Relaxed structures from a DFT study of TiCl4 adsorbed on Ge(111), with one Cl on each top Ge atom

They can include metastable forms and reference structures, such as a clean host or a free molecule. Learned potentials proposed many of the starting structures, and made any amorphous part.

A slab (Cl13Ge54H9Ti), relaxed in r2SCAN+rVV10 with the first 27 atoms held:
77
Lattice="11.9997 0 0 -5.9999 10.3921 0 0 0 32" pbc="T T F"
H 0 0 5
H 4 0 5
H 8 0 5
H -2 3.464 5
H 2 3.464 5
H 6 3.464 5
H -4 6.928 5
H 0 6.928 5
H 4 6.928 5
Ge 0 0 6.541
Ge 4 0 6.541
Ge 8 0 6.541
Ge -2 3.464 6.541
Ge 2 3.464 6.541
Ge 6 3.464 6.541
Ge -4 6.928 6.541
Ge 0 6.928 6.541
Ge 4 6.928 6.541
Ge 0 2.309 7.357
Ge 4 2.309 7.357
Ge 8 2.309 7.357
Ge -2 5.773 7.357
Ge 2 5.773 7.357
Ge 6 5.773 7.357
Ge -4 9.237 7.357
Ge 0 9.237 7.357
Ge 4 9.237 7.357
Ge 0.003 2.307 9.794
Ge 4.003 2.305 9.793
Ge 8.003 2.307 9.794
Ge -1.997 5.771 9.794
Ge 2.003 5.771 9.793
Ge 6.004 5.771 9.793
Ge -3.995 9.237 9.793
Ge 0.001 9.236 9.793
Ge 4.003 9.236 9.793
Ge 2.004 1.152 10.618
Ge 6.005 1.152 10.618
Ge 10.005 1.152 10.616
Ge 0.005 4.615 10.616
Ge 4.005 4.613 10.608
Ge 8.005 4.616 10.616
Ge -1.995 8.079 10.618
Ge 2.002 8.081 10.608
Ge 6.007 8.081 10.608
Ge 2.006 1.151 13.069
Ge 6.007 1.151 13.069
Ge 10.006 1.151 13.066
Ge 0.007 4.615 13.066
Ge 4.006 4.61 13.053
Ge 8.006 4.615 13.066
Ge -1.994 8.078 13.069
Ge 2.002 8.081 13.053
Ge 6.01 8.081 13.053
Ge -1.992 3.459 13.843
Ge 2.009 3.462 13.844
Ge 6.006 3.461 13.844
Ge -3.995 6.923 13.844
Ge 0.01 6.923 13.844
Ge 4.008 6.923 13.806
Ge -5.993 10.386 13.843
Ge -1.992 10.387 13.846
Ge 2.009 10.385 13.844
Cl -1.988 3.456 15.998
Cl 2.027 3.473 15.999
Cl 6 3.471 15.998
Cl 0.031 6.924 15.998
Cl 4.013 6.92 15.961
Cl 7.991 6.925 15.999
Cl -1.987 10.385 16.001
Cl 2.019 10.365 15.999
Cl 6.005 10.367 15.998
Cl 4.05 4.887 18.992
Cl 2.211 7.929 18.983
Cl 5.765 8.001 18.985
Ti 4.008 6.941 19.704
Cl 4.007 6.946 21.876

A slab (Cl13Ge54H9Ti), relaxed in r2SCAN+rVV10 with the first 27 atoms held:
77
Lattice="11.9997 0 0 -5.9999 10.3921 0 0 0 32" pbc="T T F"
H 0 0 5
H 4 0 5
H 8 0 5
H -2 3.464 5
H 2 3.464 5
H 6 3.464 5
H -4 6.928 5
H 0 6.928 5
H 4 6.928 5
Ge 0 0 6.541
Ge 4 0 6.541
Ge 8 0 6.541
Ge -2 3.464 6.541
Ge 2 3.464 6.541
Ge 6 3.464 6.541
Ge -4 6.928 6.541
Ge 0 6.928 6.541
Ge 4 6.928 6.541
Ge 0 2.309 7.357
Ge 4 2.309 7.357
Ge 8 2.309 7.357
Ge -2 5.773 7.357
Ge 2 5.773 7.357
Ge 6 5.773 7.357
Ge -4 9.237 7.357
Ge 0 9.237 7.357
Ge 4 9.237 7.357
Ge 0.003 2.305 9.793
Ge 4.003 2.307 9.794
Ge 8.003 2.307 9.794
Ge -1.998 5.771 9.792
Ge 2.004 5.771 9.792
Ge 6.003 5.771 9.794
Ge -3.999 9.237 9.793
Ge 0.003 9.236 9.792
Ge 4.005 9.237 9.793
Ge 2.005 1.152 10.618
Ge 6.005 1.151 10.616
Ge 10.004 1.152 10.618
Ge 0.005 4.613 10.607
Ge 4.005 4.615 10.616
Ge 8.005 4.616 10.616
Ge -1.998 8.081 10.607
Ge 2.007 8.081 10.607
Ge 6.004 8.079 10.618
Ge 2.007 1.151 13.069
Ge 6.006 1.15 13.065
Ge 10.005 1.151 13.069
Ge 0.006 4.61 13.052
Ge 4.006 4.615 13.065
Ge 8.006 4.615 13.065
Ge -1.998 8.081 13.053
Ge 2.01 8.081 13.052
Ge 6.006 8.078 13.069
Ge -1.991 3.461 13.843
Ge 2.006 3.461 13.843
Ge 6.007 3.459 13.842
Ge -3.99 6.923 13.843
Ge 0.008 6.923 13.805
Ge 4.005 6.923 13.843
Ge -5.992 10.387 13.845
Ge -1.991 10.385 13.843
Ge 2.006 10.385 13.843
Cl -1.974 3.472 15.998
Cl 1.998 3.472 15.998
Cl 6.012 3.457 15.997
Cl -3.969 6.925 15.998
Cl 0.01 6.922 15.959
Cl 3.991 6.924 15.998
Cl -5.988 10.385 16
Cl -1.982 10.366 15.998
Cl 2.006 10.365 15.998
Cl 0.03 4.854 18.979
Cl -1.75 7.931 18.99
Cl 1.805 7.935 18.98
Ti 0.03 6.906 19.7
Cl 0.036 6.902 21.872
